Relaxed crystal structures

Mn2BeB2 (Cmmm), relaxed in r2SCAN:
{"group": "Cmmm", "cell": {"a": 2.94, "b": 10.053, "c": 2.854}, "sites": [["Mn", "4i", 0, 0.1332, 0], ["Be", "2c", 0.5, 0, 0.5], ["B", "4j", 0, 0.299, 0.5]]}

Mn2B (I4/mcm), relaxed in r2SCAN:
{"group": "I4/mcm", "cell": {"a": 5.167, "c": 4.188}, "sites": [["Mn", "8h", 0.1619, 0.6619, 0], ["B", "4a", 0, 0, 0.25]]}

ReMnB (P6222), relaxed in r2SCAN:
{"group": "P6_222", "cell": {"a": 4.394, "c": 11.695}, "sites": [["Re", "6f", 0.5, 0, 0.1066], ["Mn", "6i", 0.1663, 0.3326, 0], ["B", "3b", 0, 0, 0.5], ["B", "3d", 0.5, 0, 0.5]]}

Mn2BeB2 (P4/mbm), relaxed in r2SCAN:
{"group": "P4/mbm", "cell": {"a": 5.22, "c": 2.807}, "sites": [["Mn", "4h", 0.1743, 0.6743, 0.5], ["Be", "2a", 0, 0, 0], ["B", "4g", 0.3798, 0.8798, 0]]}

TcMnB (P6222), relaxed in r2SCAN:
{"group": "P6_222", "cell": {"a": 4.393, "c": 11.531}, "sites": [["Tc", "6f", 0.5, 0, 0.1072], ["Mn", "6i", 0.1667, 0.3334, 0], ["B", "3b", 0, 0, 0.5], ["B", "3d", 0.5, 0, 0.5]]}

ReMnB (Fmmm), relaxed in r2SCAN:
{"group": "Fmmm", "cell": {"a": 4.491, "b": 7.472, "c": 7.788}, "sites": [["Mn", "8h", 0, 0.3318, 0], ["Re", "8i", 0, 0, 0.16], ["B", "8f", 0.25, 0.25, 0.25]]}
